Relaxed structures from a DFT study of SiHMe3 adsorbed on hydroxylated anatase TiO2(001), with 4.7 terminal OH per nm²

They can include metastable forms and reference structures, such as a clean host or a free molecule. Learned potentials proposed many of the starting structures, and made any amorphous part.

A slab (C3H22O78SiTi36), relaxed in r2SCAN+rVV10 with the first 63 atoms held:
140
Lattice="11.3252 0 0 0 11.3252 0 0 0 33" pbc="T T F"
H 8.209 0.358 5
H 1.219 0.565 5.51
H 5.074 3.08 5.616
O 7.602 0.597 5.709
H 11.316 2.146 5.725
O 0.296 0.587 5.818
O 3.492 0.589 5.821
H 3.692 1.567 5.768
H 7.426 2.144 5.76
O 11.254 3.138 5.788
O 4.137 3.077 5.883
O 7.269 3.125 5.881
O 0.017 5.879 6.621
O 3.733 5.895 6.627
O 7.56 5.909 6.598
O 11.28 9.149 6.622
O 3.805 9.166 6.598
O 7.571 9.197 6.658
Ti 11.31 4.165 7.205
Ti 3.755 10.856 7.22
Ti 7.536 10.867 7.233
Ti 3.772 4.221 7.28
Ti 7.527 4.213 7.252
Ti 11.322 10.812 7.269
Ti -0.001 7.499 7.414
Ti 3.772 7.538 7.405
Ti 7.549 7.511 7.417
O 9.453 11.131 7.65
O 5.666 11.151 7.643
O 1.909 3.917 7.657
O 9.411 4.004 7.693
O 5.644 4.198 7.778
O 5.663 7.532 7.775
O 9.434 7.519 7.785
O 1.884 7.566 7.78
O 1.871 10.9 7.752
O 3.765 3.738 9.233
O 7.541 3.722 9.218
O 11.323 3.737 9.187
O 7.551 11.246 9.197
O 11.315 11.25 9.237
O 3.781 11.277 9.204
O 3.774 7.502 9.328
O 7.546 7.479 9.333
O 11.324 7.494 9.337
Ti 1.874 3.714 9.639
Ti 9.431 3.734 9.633
Ti 5.655 11.305 9.639
Ti 9.438 11.298 9.65
Ti 5.659 3.75 9.663
Ti 1.887 7.501 9.727
Ti 5.658 7.518 9.728
Ti 9.437 7.51 9.728
Ti 1.89 11.271 9.658
O 1.877 1.839 10.058
O 5.665 1.846 10.059
O 9.434 1.844 10.06
O 1.883 5.615 10.093
O 5.657 5.631 10.125
O 9.435 5.617 10.103
O 1.894 9.389 10.119
O 5.66 9.404 10.093
O 9.427 9.398 10.096
O 5.647 11.287 11.609
O 9.439 11.295 11.637
O 1.871 3.721 11.671
O 5.66 3.722 11.692
O 9.434 3.724 11.678
O 1.883 7.512 11.672
O 5.661 7.516 11.7
O 9.43 7.507 11.686
O 1.883 11.294 11.656
Ti 1.883 9.413 12.042
Ti 5.66 9.41 12.035
Ti 9.431 9.414 12.027
Ti 5.649 1.831 12.08
Ti 1.885 1.86 12.105
Ti 9.433 1.865 12.094
Ti 1.88 5.612 12.096
Ti 5.666 5.589 12.124
Ti 9.433 5.601 12.126
O 3.77 9.409 12.438
O 7.545 9.405 12.428
O 11.322 9.383 12.432
O 3.759 1.837 12.534
O 7.551 1.816 12.501
O 11.316 1.807 12.548
O 3.775 5.62 12.527
O 11.322 5.596 12.541
O 7.541 5.611 12.573
O 5.666 1.466 13.98
O 1.894 6.022 13.994
O 1.878 9.432 13.998
O 9.434 9.421 13.964
O 5.663 9.478 13.983
O 1.88 1.72 14.096
O 9.414 1.713 14.09
O 5.628 5.771 14.114
O 9.451 5.866 14.069
Ti 3.775 9.434 14.354
Ti 7.554 9.399 14.353
Ti 11.314 9.403 14.35
Ti 0.004 1.44 14.518
Ti 3.787 1.425 14.521
Ti 7.542 1.4 14.465
Ti 0.009 6.084 14.511
Ti 3.77 6.098 14.481
Ti 7.553 6.043 14.556
O 3.81 7.778 15.114
O 7.503 7.759 15.112
O 11.317 7.786 15.141
O 7.583 11.068 15.116
O 11.301 11.1 15.099
O 3.739 11.066 15.161
O 4.067 2.492 15.913
O 7.207 2.497 15.912
O 0.235 5.019 15.907
O 3.423 4.974 15.906
O 11.273 2.477 16.049
H 3.861 3.471 15.978
H 0.084 4.038 16.03
O 7.614 5.048 16.003
H 7.548 4.058 16.055
H 6.268 2.504 16.171
H 2.486 4.973 16.171
H 9.334 9.347 16.577
H 10.772 2.14 16.803
H 9.069 0.906 17.33
H 6.603 10.436 17.497
H 10.657 0.313 17.903
H 6.761 8.727 17.93
Si 8.974 9.837 17.94
C 9.577 0.283 18.072
C 7.122 9.734 18.154
H 10.933 8.768 19.025
H 9.373 0.705 19.058
H 9.526 7.706 19.063
C 9.851 8.743 19.172
H 6.836 9.967 19.183
H 9.644 9.055 20.198

A slab (C3H22O78SiTi36), relaxed in r2SCAN+rVV10 with the first 63 atoms held:
140
Lattice="11.3252 0 0 0 11.3252 0 0 0 33" pbc="T T F"
H 8.209 0.358 5
H 1.219 0.565 5.51
H 5.074 3.08 5.616
O 7.602 0.597 5.709
H 11.316 2.146 5.725
O 0.296 0.587 5.818
O 3.492 0.589 5.821
H 3.692 1.567 5.768
H 7.426 2.144 5.76
O 11.254 3.138 5.788
O 4.137 3.077 5.883
O 7.269 3.125 5.881
O 0.017 5.879 6.621
O 3.733 5.895 6.627
O 7.56 5.909 6.598
O 11.28 9.149 6.622
O 3.805 9.166 6.598
O 7.571 9.197 6.658
Ti 11.31 4.165 7.205
Ti 3.755 10.856 7.22
Ti 7.536 10.867 7.233
Ti 3.772 4.221 7.28
Ti 7.527 4.213 7.252
Ti 11.322 10.812 7.269
Ti -0.001 7.499 7.414
Ti 3.772 7.538 7.405
Ti 7.549 7.511 7.417
O 9.453 11.131 7.65
O 5.666 11.151 7.643
O 1.909 3.917 7.657
O 9.411 4.004 7.693
O 5.644 4.198 7.778
O 5.663 7.532 7.775
O 9.434 7.519 7.785
O 1.884 7.566 7.78
O 1.871 10.9 7.752
O 3.765 3.738 9.233
O 7.541 3.722 9.218
O 11.323 3.737 9.187
O 7.551 11.246 9.197
O 11.315 11.25 9.237
O 3.781 11.277 9.204
O 3.774 7.502 9.328
O 7.546 7.479 9.333
O 11.324 7.494 9.337
Ti 1.874 3.714 9.639
Ti 9.431 3.734 9.633
Ti 5.655 11.305 9.639
Ti 9.438 11.298 9.65
Ti 5.659 3.75 9.663
Ti 1.887 7.501 9.727
Ti 5.658 7.518 9.728
Ti 9.437 7.51 9.728
Ti 1.89 11.271 9.658
O 1.877 1.839 10.058
O 5.665 1.846 10.059
O 9.434 1.844 10.06
O 1.883 5.615 10.093
O 5.657 5.631 10.125
O 9.435 5.617 10.103
O 1.894 9.389 10.119
O 5.66 9.404 10.093
O 9.427 9.398 10.096
O 5.64 11.286 11.609
O 9.452 11.294 11.64
O 1.889 3.721 11.666
O 5.663 3.721 11.695
O 9.403 3.723 11.669
O 1.883 7.512 11.67
O 5.658 7.519 11.698
O 9.445 7.506 11.693
O 1.88 11.295 11.66
Ti 1.883 9.414 12.041
Ti 5.666 9.41 12.033
Ti 9.459 9.412 12.042
Ti 5.643 1.83 12.082
Ti 1.882 1.864 12.101
Ti 9.418 1.865 12.086
Ti 1.884 5.613 12.091
Ti 5.665 5.591 12.123
Ti 9.426 5.594 12.122
O 3.776 9.411 12.44
O 7.557 9.409 12.424
O 3.754 1.828 12.539
O 7.539 1.787 12.492
O 11.309 1.833 12.523
O 3.779 5.622 12.526
O 11.321 5.568 12.521
O 0.01 9.386 12.459
O 7.534 5.635 12.567
O 5.662 1.483 13.993
O 1.894 6.022 13.983
O 1.889 9.409 13.994
O 9.449 9.419 13.984
O 5.672 9.471 13.986
O 1.868 1.767 14.103
O 9.394 1.778 14.079
O 5.629 5.779 14.117
O 9.444 5.767 14.071
Ti 7.571 9.399 14.337
Ti 0.031 9.396 14.397
Ti 3.79 9.433 14.354
Ti 3.777 1.434 14.525
Ti 7.538 1.395 14.466
Ti 11.314 1.498 14.486
Ti 0.004 6.026 14.488
Ti 3.768 6.098 14.482
Ti 7.553 6.04 14.559
O 11.229 11.157 14.995
O 11.228 7.714 15.069
O 3.808 7.78 15.12
O 7.55 7.76 15.112
O 7.606 11.062 15.119
O 3.723 11.07 15.152
O 4.042 2.49 15.927
O 7.239 2.492 15.924
O 0.3 5.013 15.927
O 3.402 4.98 15.904
H 3.841 3.469 15.991
H 0.139 4.033 16.043
O 7.593 5.055 16.014
O 11.203 2.496 16.06
H 7.539 4.063 16.059
H 2.456 4.974 16.143
H 6.312 2.473 16.221
H 1.076 9.476 16.327
H 10.435 2.357 16.626
H 9.573 8.538 17.092
H 9.606 10.311 17.111
C 9.969 9.412 17.614
Si 0.509 9.369 17.718
H 0.731 6.916 17.811
H 0.883 0.455 18.097
C 1.127 7.75 18.395
H 2.218 7.698 18.364
H 9.547 9.408 18.623
C 1.176 10.862 18.612
H 2.267 10.843 18.654
H 0.814 7.613 19.433
H 0.799 10.913 19.636

A slab (C3H22O78SiTi36), relaxed in r2SCAN+rVV10 with the first 63 atoms held:
140
Lattice="11.3252 0 0 0 11.3252 0 0 0 33" pbc="T T F"
H 8.209 0.358 5
H 1.219 0.565 5.51
H 5.074 3.08 5.616
O 7.602 0.597 5.709
H 11.316 2.146 5.725
O 0.296 0.587 5.818
O 3.492 0.589 5.821
H 3.692 1.567 5.768
H 7.426 2.144 5.76
O 11.254 3.138 5.788
O 4.137 3.077 5.883
O 7.269 3.125 5.881
O 0.017 5.879 6.621
O 3.733 5.895 6.627
O 7.56 5.909 6.598
O 11.28 9.149 6.622
O 3.805 9.166 6.598
O 7.571 9.197 6.658
Ti 11.31 4.165 7.205
Ti 3.755 10.856 7.22
Ti 7.536 10.867 7.233
Ti 3.772 4.221 7.28
Ti 7.527 4.213 7.252
Ti 11.322 10.812 7.269
Ti -0.001 7.499 7.414
Ti 3.772 7.538 7.405
Ti 7.549 7.511 7.417
O 9.453 11.131 7.65
O 5.666 11.151 7.643
O 1.909 3.917 7.657
O 9.411 4.004 7.693
O 5.644 4.198 7.778
O 5.663 7.532 7.775
O 9.434 7.519 7.785
O 1.884 7.566 7.78
O 1.871 10.9 7.752
O 3.765 3.738 9.233
O 7.541 3.722 9.218
O 11.323 3.737 9.187
O 7.551 11.246 9.197
O 11.315 11.25 9.237
O 3.781 11.277 9.204
O 3.774 7.502 9.328
O 7.546 7.479 9.333
O 11.324 7.494 9.337
Ti 1.874 3.714 9.639
Ti 9.431 3.734 9.633
Ti 5.655 11.305 9.639
Ti 9.438 11.298 9.65
Ti 5.659 3.75 9.663
Ti 1.887 7.501 9.727
Ti 5.658 7.518 9.728
Ti 9.437 7.51 9.728
Ti 1.89 11.271 9.658
O 1.877 1.839 10.058
O 5.665 1.846 10.059
O 9.434 1.844 10.06
O 1.883 5.615 10.093
O 5.657 5.631 10.125
O 9.435 5.617 10.103
O 1.894 9.389 10.119
O 5.66 9.404 10.093
O 9.427 9.398 10.096
O 5.64 11.286 11.61
O 9.451 11.294 11.64
O 1.889 3.721 11.666
O 5.662 3.721 11.694
O 9.402 3.723 11.669
O 1.882 7.512 11.671
O 5.658 7.519 11.698
O 9.445 7.506 11.693
O 1.879 11.295 11.659
Ti 1.882 9.414 12.041
Ti 5.665 9.41 12.033
Ti 9.459 9.412 12.042
Ti 5.642 1.83 12.082
Ti 1.881 1.864 12.101
Ti 9.418 1.865 12.086
Ti 1.883 5.612 12.091
Ti 5.664 5.591 12.122
Ti 9.426 5.594 12.122
O 3.775 9.411 12.439
O 7.557 9.409 12.423
O 3.755 1.827 12.538
O 7.539 1.787 12.492
O 11.309 1.834 12.523
O 3.778 5.623 12.526
O 11.321 5.568 12.521
O 0.01 9.386 12.459
O 7.534 5.635 12.567
O 5.663 1.488 13.994
O 1.893 6.017 13.984
O 1.888 9.412 13.995
O 9.449 9.419 13.985
O 5.671 9.474 13.986
O 1.868 1.767 14.101
O 9.394 1.78 14.079
O 5.629 5.778 14.117
O 9.443 5.769 14.07
Ti 7.571 9.4 14.336
Ti 0.031 9.396 14.397
Ti 3.789 9.434 14.354
Ti 3.777 1.435 14.525
Ti 7.539 1.397 14.466
Ti 11.314 1.5 14.486
Ti 0.003 6.026 14.489
Ti 3.767 6.098 14.482
Ti 7.552 6.04 14.558
O 11.229 11.16 14.993
O 11.23 7.714 15.069
O 3.806 7.78 15.119
O 7.547 7.761 15.111
O 7.606 11.063 15.118
O 3.722 11.071 15.152
O 4.036 2.489 15.929
O 7.245 2.492 15.927
O 0.293 5.014 15.929
O 3.405 4.982 15.906
H 3.84 3.468 15.993
H 0.131 4.034 16.048
O 7.592 5.056 16.014
O 11.207 2.494 16.063
H 7.541 4.064 16.06
H 2.459 4.975 16.146
H 6.319 2.469 16.228
H 1.064 9.475 16.328
H 10.452 2.338 16.642
H 9.557 8.536 17.081
H 9.574 10.31 17.065
C 9.941 9.424 17.589
Si 0.48 9.398 17.713
H 0.725 6.951 17.85
H 0.845 0.494 18.035
C 1.1 7.797 18.431
H 2.191 7.756 18.426
H 9.511 9.437 18.595
C 1.126 10.916 18.581
H 2.215 10.9 18.652
H 0.763 7.672 19.463
H 0.724 10.995 19.595

A slab (C3H22O78SiTi36), relaxed in r2SCAN+rVV10 with the first 63 atoms held:
140
Lattice="11.3252 0 0 0 11.3252 0 0 0 33" pbc="T T F"
H 8.209 0.358 5
H 1.219 0.565 5.51
H 5.074 3.08 5.616
O 7.602 0.597 5.709
H 11.316 2.146 5.725
O 0.296 0.587 5.818
O 3.492 0.589 5.821
H 3.692 1.567 5.768
H 7.426 2.144 5.76
O 11.254 3.138 5.788
O 4.137 3.077 5.883
O 7.269 3.125 5.881
O 0.017 5.879 6.621
O 3.733 5.895 6.627
O 7.56 5.909 6.598
O 11.28 9.149 6.622
O 3.805 9.166 6.598
O 7.571 9.197 6.658
Ti 11.31 4.165 7.205
Ti 3.755 10.856 7.22
Ti 7.536 10.867 7.233
Ti 3.772 4.221 7.28
Ti 7.527 4.213 7.252
Ti 11.322 10.812 7.269
Ti -0.001 7.499 7.414
Ti 3.772 7.538 7.405
Ti 7.549 7.511 7.417
O 9.453 11.131 7.65
O 5.666 11.151 7.643
O 1.909 3.917 7.657
O 9.411 4.004 7.693
O 5.644 4.198 7.778
O 5.663 7.532 7.775
O 9.434 7.519 7.785
O 1.884 7.566 7.78
O 1.871 10.9 7.752
O 3.765 3.738 9.233
O 7.541 3.722 9.218
O 11.323 3.737 9.187
O 7.551 11.246 9.197
O 11.315 11.25 9.237
O 3.781 11.277 9.204
O 3.774 7.502 9.328
O 7.546 7.479 9.333
O 11.324 7.494 9.337
Ti 1.874 3.714 9.639
Ti 9.431 3.734 9.633
Ti 5.655 11.305 9.639
Ti 9.438 11.298 9.65
Ti 5.659 3.75 9.663
Ti 1.887 7.501 9.727
Ti 5.658 7.518 9.728
Ti 9.437 7.51 9.728
Ti 1.89 11.271 9.658
O 1.877 1.839 10.058
O 5.665 1.846 10.059
O 9.434 1.844 10.06
O 1.883 5.615 10.093
O 5.657 5.631 10.125
O 9.435 5.617 10.103
O 1.894 9.389 10.119
O 5.66 9.404 10.093
O 9.427 9.398 10.096
O 5.641 11.286 11.609
O 9.442 11.294 11.636
O 1.897 3.721 11.661
O 5.669 3.721 11.694
O 9.411 3.722 11.674
O 1.871 7.511 11.676
O 5.659 7.52 11.698
O 9.436 7.507 11.69
O 1.873 11.296 11.662
Ti 5.644 9.41 12.033
Ti 9.431 9.412 12.03
Ti 5.652 1.83 12.081
Ti 1.892 1.866 12.097
Ti 9.428 1.863 12.089
Ti 1.89 5.609 12.091
Ti 5.673 5.591 12.121
Ti 9.435 5.597 12.124
Ti 1.857 9.413 12.052
O 3.755 9.412 12.439
O 7.537 9.409 12.425
O 3.765 1.823 12.531
O 7.549 1.794 12.498
O 11.319 1.832 12.523
O 0.002 5.569 12.521
O 3.79 5.631 12.518
O 11.307 9.391 12.457
O 7.544 5.632 12.572
O 5.672 1.48 13.991
O 1.91 5.956 13.988
O 1.862 9.409 14.004
O 9.422 9.425 13.976
O 5.647 9.471 13.986
O 9.411 1.729 14.081
O 1.886 1.822 14.1
O 5.64 5.772 14.118
O 9.456 5.813 14.071
Ti 3.744 9.433 14.35
Ti 7.526 9.399 14.341
Ti 11.279 9.403 14.391
Ti 3.789 1.444 14.523
Ti 7.549 1.385 14.468
Ti 0.021 1.505 14.486
Ti 0.025 6.026 14.494
Ti 3.783 6.088 14.481
Ti 7.564 6.046 14.559
O 0.049 11.162 14.995
O 0.024 7.718 15.063
O 3.797 7.771 15.103
O 7.538 7.766 15.122
O 3.71 11.08 15.139
O 7.591 11.053 15.131
O 4.071 2.49 15.93
O 7.255 2.492 15.918
O 0.276 5.027 15.947
O 3.442 4.982 15.923
H 3.876 3.47 15.999
O 7.615 5.053 16.009
O 11.193 2.506 16.054
H 0.125 4.044 16.055
H 7.559 4.062 16.053
H 6.327 2.476 16.214
H 2.501 4.973 16.175
H 10.246 9.498 16.371
H 10.41 2.365 16.599
H 1.756 8.444 17.018
H 1.766 10.22 17.079
C 1.397 9.315 17.571
Si 10.861 9.323 17.734
H 10.54 6.879 17.779
H 10.741 0.399 18.278
H 9.115 7.703 18.416
C 10.207 7.714 18.399
H 1.848 9.282 18.567
C 10.302 10.818 18.703
H 9.215 10.924 18.689
H 10.562 7.539 19.418
H 10.621 10.754 19.746
